Relaxed structures: I4/mmm TiAl3(001) on P63/mmc MoSe2(0001)

9 cells of TiAl3(001) on 14 of MoSe2(0001), with [100] along [01-10]; the film is strained by +5.0% and −3.4% in the plane and −0.3% along its normal. The learned potential PET-MAD placed the film on the substrate, for up to three pairs of terminations. DFT then relaxed up to 6 Å on each side of the interface, with the rest of the substrate held and the rest of the film rigid, and the same atoms of each slab alone.

The interface (81 Al, 56 Mo, 112 Se and 27 Ti atoms), relaxed in r2SCAN+rVV10:
276
Lattice="-9.9299 -5.733 0 3.31 -11.466 0 0 0 50.4" pbc="T T F"
Se -6.615 -13.377 7.271
Se -3.305 -13.377 7.271
Se -8.27 -10.511 7.271
Se -4.96 -10.511 7.271
Se -1.65 -10.511 7.271
Se 1.66 -10.511 7.271
Se -6.615 -7.644 7.271
Se -3.305 -7.644 7.271
Se 0.005 -7.644 7.271
Se -8.27 -4.778 7.271
Se -4.96 -4.778 7.271
Se -1.65 -4.778 7.271
Se -3.305 -1.911 7.271
Se 0.005 -1.911 7.271
Mo -6.617 -15.289 8.926
Mo -4.962 -12.423 8.926
Mo -1.652 -12.423 8.926
Mo -6.617 -9.556 8.926
Mo -3.307 -9.556 8.926
Mo 0.003 -9.556 8.926
Mo -8.272 -6.689 8.926
Mo -4.962 -6.69 8.926
Mo -1.652 -6.69 8.926
Mo 1.658 -6.69 8.926
Mo -6.617 -3.823 8.926
Mo -3.307 -3.823 8.926
Mo 0.003 -3.823 8.926
Mo -1.652 -0.956 8.926
Se -6.617 -13.379 10.575
Se -3.307 -13.379 10.575
Se -8.272 -10.512 10.575
Se -4.963 -10.512 10.575
Se -1.653 -10.512 10.575
Se 1.657 -10.512 10.575
Se -6.617 -7.646 10.575
Se -3.308 -7.646 10.575
Se 0.002 -7.646 10.575
Se -8.273 -4.779 10.575
Se -4.963 -4.779 10.575
Se -1.653 -4.779 10.575
Se -3.308 -1.913 10.575
Se 0.002 -1.913 10.575
Se -6.62 -15.288 13.86
Se -4.965 -12.422 13.86
Se -1.655 -12.422 13.86
Se -6.62 -9.555 13.86
Se -3.31 -9.555 13.86
Se 0 -9.555 13.86
Se -8.275 -6.689 13.86
Se -4.965 -6.689 13.86
Se -1.655 -6.689 13.86
Se 1.655 -6.689 13.86
Se -6.62 -3.822 13.86
Se -3.31 -3.822 13.86
Se 0 -3.822 13.86
Se -1.655 -0.956 13.86
Mo -6.62 -13.377 15.519
Mo -3.31 -13.377 15.519
Mo -8.275 -10.511 15.519
Mo -4.965 -10.511 15.519
Mo -1.655 -10.511 15.519
Mo 1.655 -10.511 15.519
Mo -6.62 -7.644 15.519
Mo -3.31 -7.644 15.519
Mo 0 -7.644 15.519
Mo -8.275 -4.778 15.519
Mo -4.965 -4.778 15.519
Mo -1.655 -4.778 15.519
Mo -3.31 -1.911 15.519
Mo 0 -1.911 15.519
Se -6.62 -15.288 17.178
Se -4.965 -12.422 17.178
Se -1.655 -12.422 17.178
Se -6.62 -9.555 17.178
Se -3.31 -9.555 17.178
Se 0 -9.555 17.178
Se -8.275 -6.689 17.178
Se -4.965 -6.689 17.178
Se -1.655 -6.689 17.178
Se 1.655 -6.689 17.178
Se -6.62 -3.822 17.178
Se -3.31 -3.822 17.178
Se 0 -3.822 17.178
Se -1.655 -0.956 17.178
Se -6.62 -13.377 20.423
Se -3.31 -13.377 20.423
Se -8.275 -10.511 20.423
Se -4.965 -10.511 20.423
Se -1.655 -10.511 20.423
Se 1.655 -10.511 20.423
Se -6.62 -7.644 20.423
Se -3.31 -7.644 20.423
Se 0 -7.644 20.423
Se -8.275 -4.778 20.423
Se -4.965 -4.778 20.423
Se -1.655 -4.778 20.423
Se -3.31 -1.911 20.423
Se 0 -1.911 20.423
Mo -6.62 -15.288 22.082
Mo -4.965 -12.422 22.082
Mo -1.655 -12.422 22.082
Mo -6.62 -9.555 22.082
Mo -3.31 -9.555 22.082
Mo 0 -9.555 22.082
Mo -8.275 -6.689 22.082
Mo -4.965 -6.689 22.082
Mo -1.655 -6.689 22.082
Mo 1.655 -6.689 22.082
Mo -6.62 -3.822 22.082
Mo -3.31 -3.822 22.082
Mo 0 -3.822 22.082
Mo -1.655 -0.956 22.082
Se -6.62 -13.377 23.741
Se -3.31 -13.377 23.741
Se -8.275 -10.511 23.741
Se -4.965 -10.511 23.741
Se -1.655 -10.511 23.741
Se 1.655 -10.511 23.741
Se -6.62 -7.644 23.741
Se -3.31 -7.644 23.741
Se 0 -7.644 23.741
Se -8.275 -4.778 23.741
Se -4.965 -4.778 23.741
Se -1.655 -4.778 23.741
Se -3.31 -1.911 23.741
Se 0 -1.911 23.741
Se -3.308 -9.563 26.845
Se -4.992 -12.448 26.916
Se -1.681 -12.449 26.85
Se 1.66 -12.386 26.91
Se -6.644 -9.533 26.864
Se 0.01 -9.533 26.922
Se -4.969 -6.688 26.882
Se -1.675 -6.677 26.919
Se 1.667 -6.716 26.949
Se -8.304 -6.629 26.908
Se -6.651 -3.848 26.948
Se -3.349 -3.841 26.887
Se -0.007 -3.821 26.915
Se -6.612 -15.271 26.976
Mo -3.315 -13.378 28.545
Mo -0.021 -13.38 28.501
Mo -8.253 -10.505 28.549
Mo -4.966 -10.488 28.496
Mo -1.675 -10.544 28.502
Mo -3.341 -7.687 28.537
Mo -6.639 -7.607 28.514
Mo -4.979 -16.235 28.622
Mo -6.6 -13.376 28.63
Mo 1.649 -10.488 28.606
Mo -0.032 -7.623 28.588
Mo -4.986 -4.813 28.569
Mo -1.691 -4.753 28.554
Mo -0.001 -1.89 28.563
Se -1.65 -12.446 30.186
Se -3.309 -9.62 30.198
Se -0.07 -9.551 30.245
Se -6.591 -9.518 30.187
Se -1.732 -6.657 30.245
Se -3.364 -3.787 30.233
Se 0.001 -3.826 30.233
Se -1.69 -0.975 30.236
Se -4.893 -12.343 30.294
Se -8.284 -6.707 30.253
Se -4.966 -6.742 30.263
Se 1.621 -6.661 30.265
Se -6.67 -15.28 30.379
Se -6.548 -3.783 30.394
Ti -8.316 -4.87 32.338
Ti -7.125 -13.205 32.467
Ti -6.045 -8.095 32.514
Ti -4.843 -3 32.541
Ti -3.862 -11.241 32.587
Ti -2.569 -6.194 32.672
Ti 0.51 -4.222 32.719
Al -1.04 -11.887 32.8
Al -6.615 -10.629 32.849
Ti -0.459 -9.361 32.756
Al -3.232 -8.714 32.834
Al -8.855 -7.429 32.843
Al -2.127 -3.605 32.84
Ti -1.645 -1.062 32.769
Al -4.322 -13.813 32.866
Al 2.186 -10.004 32.883
Al 0.081 -6.813 32.863
Al -5.433 -5.544 32.857
Al -6.555 -3.939 34.748
Al -6.037 -14.778 34.778
Al -2.692 -12.839 34.784
Al -5.481 -12.219 34.765
Al -8.237 -11.58 34.824
Al -2.166 -10.303 34.812
Al -4.929 -9.669 34.774
Al -7.701 -9.028 34.794
Al 1.152 -8.402 34.839
Al -1.603 -7.756 34.843
Al -4.358 -7.13 34.78
Al -7.148 -6.494 34.755
Al -1.051 -5.212 34.842
Al -3.781 -4.576 34.808
Al -3.276 -2.026 34.825
Al 0.027 -0.116 34.814
Al 0.565 -10.946 34.861
Al -0.524 -2.661 34.856
Ti -4.371 -13.818 36.859
Al -7.122 -13.171 36.93
Ti -1.088 -11.907 36.921
Al -3.828 -11.268 36.924
Ti -6.573 -10.626 36.892
Ti 2.271 -9.983 36.91
Al -0.514 -9.356 36.945
Ti -3.29 -8.72 36.906
Al -6.032 -8.079 36.914
Ti -8.769 -7.432 36.904
Ti 0.057 -6.803 36.924
Al -2.716 -6.175 36.941
Ti -5.49 -5.532 36.867
Al -8.232 -4.891 36.913
Al 0.593 -4.247 36.943
Ti -2.179 -3.622 36.928
Al -4.926 -2.99 36.929
Al -1.619 -1.068 36.94
Al -6.03 -14.769 39.036
Al -2.72 -12.858 39.036
Al -5.476 -12.22 39.042
Al -8.237 -11.584 39.036
Al 0.59 -10.947 39.036
Al -2.166 -10.309 39.042
Al -4.927 -9.673 39.036
Al -7.683 -9.035 39.042
Al 1.144 -8.398 39.042
Al -1.617 -7.762 39.036
Al -4.373 -7.124 39.042
Al -7.133 -6.488 39.036
Al -9.889 -5.85 39.042
Al -1.063 -5.213 39.042
Al -3.824 -4.577 39.036
Al -6.579 -3.939 39.042
Al -0.514 -2.666 39.036
Al -3.269 -2.028 39.042
Al -4.373 -13.809 41.12
Al -1.063 -11.898 41.12
Al -6.58 -10.623 41.12
Al 2.247 -9.987 41.12
Al -3.27 -8.713 41.12
Al -8.786 -7.439 41.12
Al 0.04 -6.802 41.12
Al -5.476 -5.528 41.12
Al -2.166 -3.616 41.12
Ti -7.13 -13.172 41.176
Ti -3.82 -11.261 41.176
Ti -0.51 -9.35 41.176
Ti -6.026 -8.076 41.176
Ti -2.716 -6.165 41.176
Ti -8.233 -4.891 41.176
Ti 0.594 -4.254 41.176
Ti -4.923 -2.98 41.176
Ti -1.613 -1.069 41.176
Al -6.032 -14.764 43.207
Al -2.721 -12.853 43.207
Al -5.479 -12.215 43.205
Al -8.238 -11.579 43.207
Al 0.588 -10.942 43.207
Al -2.169 -10.304 43.205
Al -4.928 -9.668 43.207
Al -7.686 -9.03 43.205
Al 1.141 -8.393 43.205
Al -1.618 -7.757 43.207
Al -4.376 -7.119 43.205
Al -7.135 -6.483 43.207
Al -9.893 -5.845 43.205
Al -1.066 -5.208 43.205
Al -3.825 -4.572 43.207
Al -6.583 -3.934 43.205
Al -0.515 -2.661 43.207
Al -3.273 -2.023 43.205

The strained slab of I4/mmm TiAl3(001) alone (81 Al and 27 Ti atoms), relaxed in r2SCAN+rVV10:
108
Lattice="-9.9299 -5.733 0 3.31 -11.466 0 0 0 24" pbc="T T F"
Al -4.381 -13.813 6.696
Al -1.074 -11.902 6.698
Al -6.594 -10.626 6.7
Al 2.229 -9.99 6.707
Al -3.279 -8.714 6.707
Al -8.79 -7.442 6.695
Al 0.021 -6.803 6.696
Al -5.503 -5.529 6.695
Al -2.174 -3.619 6.698
Ti -7.145 -13.174 6.758
Ti -3.832 -11.264 6.757
Ti -0.522 -9.355 6.759
Ti -6.036 -8.077 6.756
Ti -2.748 -6.163 6.755
Ti -8.26 -4.895 6.756
Ti 0.58 -4.255 6.758
Ti -4.929 -2.984 6.758
Ti -1.616 -1.072 6.752
Al -6.039 -14.766 8.841
Al -2.731 -12.856 8.843
Al -5.489 -12.219 8.843
Al 0.574 -10.943 8.847
Al -2.183 -10.308 8.843
Al -4.941 -9.671 8.842
Al -7.699 -9.034 8.843
Al 1.133 -8.397 8.842
Al -1.625 -7.76 8.844
Al -4.386 -7.122 8.846
Al -7.146 -6.485 8.848
Al 1.681 -5.849 8.841
Al -1.077 -5.211 8.842
Al -3.835 -4.575 8.84
Al -6.591 -3.938 8.84
Al -0.524 -2.664 8.843
Al -3.283 -2.029 8.846
Al 0.025 -0.116 8.847
Ti -4.387 -13.811 11.011
Al -7.145 -13.175 10.962
Ti -1.077 -11.9 11.011
Al -3.835 -11.263 10.963
Ti -6.593 -10.627 11.011
Ti 2.233 -9.989 11.012
Al -0.525 -9.352 10.964
Ti -3.283 -8.715 11.012
Al -6.041 -8.079 10.964
Ti -8.799 -7.441 11.011
Ti 0.027 -6.804 11.011
Al -2.732 -6.167 10.963
Ti -5.49 -5.53 11.012
Al -8.248 -4.892 10.964
Al 0.579 -4.257 10.963
Ti -2.18 -3.619 11.012
Al -4.939 -2.983 10.963
Al -1.628 -1.072 10.964
Al -6.043 -14.768 13.126
Al -2.733 -12.857 13.126
Al -5.489 -12.219 13.132
Al 0.577 -10.946 13.126
Al -2.179 -10.308 13.132
Al -4.94 -9.672 13.126
Al -7.696 -9.034 13.132
Al 1.131 -8.397 13.132
Al -1.63 -7.761 13.126
Al -4.386 -7.123 13.132
Al -7.147 -6.487 13.126
Al 1.68 -5.85 13.126
Al -1.076 -5.212 13.132
Al -3.836 -4.576 13.126
Al -6.592 -3.938 13.132
Al -0.527 -2.665 13.126
Al -3.283 -2.027 13.132
Al 0.028 -0.116 13.132
Al -4.386 -13.808 15.21
Al -1.076 -11.897 15.21
Al -6.593 -10.623 15.21
Al 2.234 -9.986 15.21
Al -3.283 -8.712 15.21
Al -8.799 -7.438 15.21
Al 0.027 -6.801 15.21
Al -5.489 -5.527 15.21
Al -2.179 -3.616 15.21
Ti -7.143 -13.171 15.266
Ti -3.833 -11.26 15.266
Ti -0.523 -9.349 15.266
Ti -6.039 -8.075 15.266
Ti -2.729 -6.164 15.266
Ti -8.246 -4.89 15.266
Ti 0.581 -4.253 15.266
Ti -4.936 -2.979 15.266
Ti -1.626 -1.068 15.266
Al -6.045 -14.764 17.297
Al -2.734 -12.853 17.297
Al -5.492 -12.214 17.295
Al 0.575 -10.942 17.297
Al -2.182 -10.303 17.295
Al -4.941 -9.668 17.297
Al -7.699 -9.029 17.295
Al 1.128 -8.392 17.295
Al -1.631 -7.757 17.297
Al -4.389 -7.118 17.295
Al -7.148 -6.482 17.297
Al 1.679 -5.846 17.297
Al -1.079 -5.207 17.295
Al -3.838 -4.572 17.297
Al -6.596 -3.933 17.295
Al -0.528 -2.66 17.297
Al -3.286 -2.022 17.295
Al 0.024 -0.111 17.295

The interface (81 Al, 56 Mo, 112 Se and 27 Ti atoms), relaxed in r2SCAN+rVV10:
276
Lattice="-9.9299 -5.733 0 3.31 -11.466 0 0 0 50.4" pbc="T T F"
Se -6.615 -13.377 7.187
Se -3.305 -13.377 7.187
Se -8.27 -10.511 7.187
Se -4.96 -10.511 7.187
Se -1.65 -10.511 7.187
Se 1.66 -10.511 7.187
Se -6.615 -7.644 7.187
Se -3.305 -7.644 7.187
Se 0.005 -7.644 7.187
Se -8.27 -4.778 7.187
Se -4.96 -4.778 7.187
Se -1.65 -4.778 7.187
Se -3.305 -1.911 7.187
Se 0.005 -1.911 7.187
Mo -6.617 -15.289 8.842
Mo -4.962 -12.423 8.842
Mo -1.652 -12.423 8.842
Mo -6.617 -9.556 8.842
Mo -3.307 -9.556 8.842
Mo 0.003 -9.556 8.842
Mo -8.272 -6.689 8.842
Mo -4.962 -6.69 8.842
Mo -1.652 -6.69 8.842
Mo 1.658 -6.69 8.842
Mo -6.617 -3.823 8.842
Mo -3.307 -3.823 8.842
Mo 0.003 -3.823 8.842
Mo -1.652 -0.956 8.842
Se -6.617 -13.379 10.491
Se -3.307 -13.379 10.491
Se -8.272 -10.512 10.491
Se -4.963 -10.512 10.491
Se -1.653 -10.512 10.491
Se 1.657 -10.512 10.491
Se -6.617 -7.646 10.491
Se -3.308 -7.646 10.491
Se 0.002 -7.646 10.491
Se -8.273 -4.779 10.491
Se -4.963 -4.779 10.491
Se -1.653 -4.779 10.491
Se -3.308 -1.913 10.491
Se 0.002 -1.913 10.491
Se -6.62 -15.288 13.776
Se -4.965 -12.422 13.776
Se -1.655 -12.422 13.776
Se -6.62 -9.555 13.776
Se -3.31 -9.555 13.776
Se 0 -9.555 13.776
Se -8.275 -6.689 13.776
Se -4.965 -6.689 13.776
Se -1.655 -6.689 13.776
Se 1.655 -6.689 13.776
Se -6.62 -3.822 13.776
Se -3.31 -3.822 13.776
Se 0 -3.822 13.776
Se -1.655 -0.956 13.776
Mo -6.62 -13.377 15.435
Mo -3.31 -13.377 15.435
Mo -8.275 -10.511 15.435
Mo -4.965 -10.511 15.435
Mo -1.655 -10.511 15.435
Mo 1.655 -10.511 15.435
Mo -6.62 -7.644 15.435
Mo -3.31 -7.644 15.435
Mo 0 -7.644 15.435
Mo -8.275 -4.778 15.435
Mo -4.965 -4.778 15.435
Mo -1.655 -4.778 15.435
Mo -3.31 -1.911 15.435
Mo 0 -1.911 15.435
Se -6.62 -15.288 17.094
Se -4.965 -12.422 17.094
Se -1.655 -12.422 17.094
Se -6.62 -9.555 17.094
Se -3.31 -9.555 17.094
Se 0 -9.555 17.094
Se -8.275 -6.689 17.094
Se -4.965 -6.689 17.094
Se -1.655 -6.689 17.094
Se 1.655 -6.689 17.094
Se -6.62 -3.822 17.094
Se -3.31 -3.822 17.094
Se 0 -3.822 17.094
Se -1.655 -0.956 17.094
Se -6.62 -13.377 20.339
Se -3.31 -13.377 20.339
Se -8.275 -10.511 20.339
Se -4.965 -10.511 20.339
Se -1.655 -10.511 20.339
Se 1.655 -10.511 20.339
Se -6.62 -7.644 20.339
Se -3.31 -7.644 20.339
Se 0 -7.644 20.339
Se -8.275 -4.778 20.339
Se -4.965 -4.778 20.339
Se -1.655 -4.778 20.339
Se -3.31 -1.911 20.339
Se 0 -1.911 20.339
Mo -6.62 -15.288 21.998
Mo -4.965 -12.422 21.998
Mo -1.655 -12.422 21.998
Mo -6.62 -9.555 21.998
Mo -3.31 -9.555 21.998
Mo 0 -9.555 21.998
Mo -8.275 -6.689 21.998
Mo -4.965 -6.689 21.998
Mo -1.655 -6.689 21.998
Mo 1.655 -6.689 21.998
Mo -6.62 -3.822 21.998
Mo -3.31 -3.822 21.998
Mo 0 -3.822 21.998
Mo -1.655 -0.956 21.998
Se -6.62 -13.377 23.657
Se -3.31 -13.377 23.657
Se -8.275 -10.511 23.657
Se -4.965 -10.511 23.657
Se -1.655 -10.511 23.657
Se 1.655 -10.511 23.657
Se -6.62 -7.644 23.657
Se -3.31 -7.644 23.657
Se 0 -7.644 23.657
Se -8.275 -4.778 23.657
Se -4.965 -4.778 23.657
Se -1.655 -4.778 23.657
Se -3.31 -1.911 23.657
Se 0 -1.911 23.657
Se -6.63 -15.316 26.831
Se -1.69 -12.465 26.769
Se -5.003 -12.447 26.813
Se -6.658 -9.574 26.824
Se -3.344 -9.585 26.779
Se 0 -9.615 26.774
Se -1.658 -6.751 26.788
Se -8.295 -6.713 26.836
Se -4.999 -6.722 26.815
Se 1.641 -6.722 26.812
Se -6.655 -3.856 26.82
Se -3.336 -3.881 26.782
Se -0.014 -3.866 26.794
Se -1.662 -1.008 26.774
Mo -1.683 -10.552 28.416
Mo 1.635 -10.582 28.443
Mo -3.324 -7.686 28.446
Mo -0.002 -7.721 28.441
Mo -1.669 -4.835 28.43
Mo -3.333 -1.953 28.41
Mo -6.652 -13.394 28.479
Mo -3.331 -13.395 28.451
Mo -8.312 -10.545 28.467
Mo -4.987 -10.526 28.454
Mo -6.642 -7.67 28.49
Mo -8.298 -4.801 28.495
Mo -4.986 -4.807 28.463
Mo -0.035 -1.962 28.451
Se -3.322 -15.286 30.137
Se -4.995 -12.412 30.136
Se -1.687 -12.441 30.104
Se -3.317 -9.585 30.118
Se -0.018 -9.649 30.1
Se -1.654 -6.766 30.098
Se -4.953 -6.714 30.132
Se -3.328 -3.859 30.096
Se -0.058 -3.879 30.123
Se -1.705 -1.027 30.1
Se -6.647 -15.323 30.17
Se -6.644 -9.573 30.165
Se -8.298 -6.714 30.179
Se 1.615 -6.745 30.157
Al -3.197 -14.934 32.782
Al -2.58 -12.366 32.801
Al -5.36 -11.759 32.816
Al -2.149 -9.799 32.831
Al -1.527 -7.246 32.779
Al -4.378 -6.634 32.776
Al -3.676 -4.063 32.774
Al -6.517 -16.83 32.897
Al -5.989 -14.288 32.88
Al 0.16 -12.969 32.886
Al -8.105 -11.068 32.935
Al 0.67 -10.425 32.851
Al -4.906 -9.213 32.854
Al -7.59 -8.565 32.895
Al 1.237 -7.874 32.865
Al -7.158 -6.024 32.871
Al -0.924 -4.678 32.877
Al -0.364 -2.14 32.947
Ti -5.393 -5.031 34.746
Ti -4.269 -13.325 34.785
Ti -0.983 -11.393 34.803
Ti 2.314 -9.494 34.834
Ti -3.207 -8.207 34.76
Ti 0.12 -6.309 34.8
Ti -2.071 -3.12 34.808
Al -4.85 -15.867 34.923
Al -1.518 -13.95 34.883
Al -7.037 -12.686 34.937
Al 1.781 -12.039 34.95
Al -3.741 -10.768 34.894
Ti -6.485 -10.14 34.877
Al -0.445 -8.848 34.905
Al -5.958 -7.583 34.918
Ti -8.7 -6.951 34.898
Al -2.637 -5.665 34.881
Al 0.693 -3.767 34.967
Al -6.499 -16.819 36.99
Al -3.18 -14.906 36.96
Al -5.939 -14.274 36.974
Al 0.12 -12.999 36.977
Al -2.631 -12.361 36.959
Al -5.38 -11.725 36.977
Al -8.144 -11.093 36.986
Al 0.662 -10.447 36.971
Al -2.09 -9.813 36.966
Al -4.837 -9.176 36.971
Al -7.591 -8.54 36.997
Al 1.22 -7.903 36.976
Al -1.544 -7.264 36.958
Al -4.292 -6.625 36.958
Al -7.042 -5.989 36.976
Al -0.983 -4.721 36.977
Al -3.74 -4.08 36.956
Al -0.431 -2.17 36.989
Ti -4.841 -15.864 39.092
Ti -1.531 -13.953 39.092
Ti -7.048 -12.679 39.092
Ti 1.779 -12.042 39.092
Ti -3.738 -10.768 39.092
Ti -0.428 -8.857 39.092
Ti -5.944 -7.583 39.092
Ti -2.634 -5.672 39.092
Ti 0.676 -3.761 39.092
Al -4.291 -13.317 39.159
Al -0.981 -11.406 39.159
Al -6.498 -10.132 39.159
Al 2.329 -9.495 39.159
Al -3.188 -8.221 39.159
Al -8.704 -6.947 39.159
Al 0.122 -6.31 39.159
Al -5.394 -5.036 39.159
Al -2.084 -3.125 39.159
Al -6.499 -16.82 41.293
Al -3.189 -14.909 41.293
Al -5.946 -14.272 41.297
Al 0.121 -12.998 41.293
Al -2.636 -12.361 41.297
Al -5.395 -11.724 41.293
Al -8.153 -11.087 41.297
Al 0.674 -10.45 41.297
Al -2.085 -9.813 41.293
Al -4.843 -9.176 41.297
Al -7.602 -8.539 41.293
Al 1.225 -7.902 41.293
Al -1.533 -7.265 41.297
Al -4.292 -6.628 41.293
Al -7.05 -5.991 41.297
Al -0.982 -4.717 41.293
Al -3.74 -4.08 41.297
Al -0.43 -2.169 41.297
Ti -4.292 -13.319 43.346
Ti -0.981 -11.407 43.346
Ti -6.498 -10.133 43.346
Ti 2.329 -9.496 43.346
Ti -3.188 -8.222 43.346
Ti -8.705 -6.948 43.346
Ti 0.122 -6.311 43.346
Ti -5.395 -5.037 43.346
Ti -2.085 -3.126 43.346
Al -4.844 -15.866 43.43
Al -1.534 -13.955 43.43
Al -7.051 -12.681 43.43
Al 1.776 -12.044 43.43
Al -3.741 -10.77 43.43
Al -0.431 -8.859 43.43
Al -5.947 -7.585 43.43
Al -2.638 -5.674 43.43
Al 0.673 -3.763 43.43

The strained slab of I4/mmm TiAl3(001) alone (81 Al and 27 Ti atoms), relaxed in r2SCAN+rVV10:
108
Lattice="-9.9299 -5.733 0 3.31 -11.466 0 0 0 24" pbc="T T F"
Al -6.517 -16.86 6.699
Al -3.207 -14.949 6.699
Al -5.966 -14.312 6.701
Al 0.103 -13.038 6.699
Al -2.656 -12.401 6.701
Al -5.414 -11.764 6.699
Al -8.173 -11.127 6.701
Al 0.654 -10.49 6.701
Al -2.104 -9.853 6.699
Al -4.863 -9.216 6.701
Al -7.621 -8.579 6.699
Al 1.206 -7.942 6.699
Al -1.553 -7.305 6.701
Al -4.311 -6.668 6.699
Al -7.069 -6.031 6.701
Al -1.001 -4.757 6.699
Al -3.759 -4.12 6.701
Al -0.449 -2.209 6.701
Ti -4.311 -13.357 8.712
Ti -1 -11.446 8.712
Ti -6.517 -10.172 8.712
Ti 2.309 -9.535 8.712
Ti -3.207 -8.261 8.712
Ti -8.724 -6.987 8.712
Ti 0.103 -6.35 8.712
Ti -5.414 -5.076 8.712
Ti -2.104 -3.165 8.712
Al -4.862 -15.905 8.784
Al -1.552 -13.994 8.784
Al -7.069 -12.72 8.784
Al 1.758 -12.083 8.784
Al -3.759 -10.809 8.784
Al -0.449 -8.898 8.784
Al -5.966 -7.624 8.784
Al -2.656 -5.713 8.784
Al 0.654 -3.802 8.784
Al -6.517 -16.86 10.849
Al -3.207 -14.949 10.849
Al -5.965 -14.312 10.846
Al 0.103 -13.038 10.849
Al -2.655 -12.401 10.846
Al -5.414 -11.764 10.849
Al -8.172 -11.127 10.846
Al 0.654 -10.49 10.846
Al -2.104 -9.853 10.849
Al -4.862 -9.216 10.846
Al -7.62 -8.579 10.849
Al 1.206 -7.942 10.849
Al -1.552 -7.305 10.846
Al -4.31 -6.668 10.849
Al -7.069 -6.031 10.846
Al -1 -4.757 10.849
Al -3.759 -4.12 10.846
Al -0.449 -2.209 10.846
Ti -4.861 -15.905 12.957
Ti -1.551 -13.994 12.957
Al -4.311 -13.358 13.024
Ti -7.068 -12.72 12.957
Ti 1.758 -12.083 12.957
Al -1.001 -11.447 13.024
Ti -3.758 -10.809 12.957
Al -6.518 -10.173 13.024
Al 2.309 -9.536 13.024
Ti -0.448 -8.898 12.957
Al -3.208 -8.262 13.024
Ti -5.965 -7.624 12.957
Al -8.725 -6.988 13.024
Al 0.102 -6.351 13.024
Ti -2.655 -5.713 12.957
Al -5.415 -5.077 13.024
Ti 0.655 -3.802 12.957
Al -2.105 -3.166 13.024
Al -6.519 -16.86 15.158
Al -3.209 -14.95 15.158
Al -5.967 -14.313 15.163
Al 0.101 -13.039 15.158
Al -2.657 -12.402 15.163
Al -5.416 -11.764 15.158
Al -8.173 -11.128 15.163
Al 0.653 -10.491 15.163
Al -2.106 -9.854 15.158
Al -4.863 -9.217 15.163
Al -7.622 -8.579 15.158
Al 1.204 -7.943 15.158
Al -1.553 -7.306 15.163
Al -4.312 -6.668 15.158
Al -7.07 -6.032 15.163
Al -1.002 -4.758 15.158
Al -3.76 -4.121 15.163
Al -0.45 -2.21 15.163
Ti -4.312 -13.359 17.211
Ti -1.002 -11.448 17.211
Ti -6.519 -10.174 17.211
Ti 2.308 -9.537 17.211
Ti -3.209 -8.263 17.211
Ti -8.725 -6.989 17.211
Ti 0.101 -6.352 17.211
Ti -5.415 -5.078 17.211
Ti -2.105 -3.167 17.211
Al -4.864 -15.907 17.295
Al -1.555 -13.996 17.295
Al -7.071 -12.722 17.295
Al 1.755 -12.085 17.295
Al -3.761 -10.811 17.295
Al -0.451 -8.9 17.295
Al -5.968 -7.626 17.295
Al -2.658 -5.715 17.295
Al 0.652 -3.804 17.295
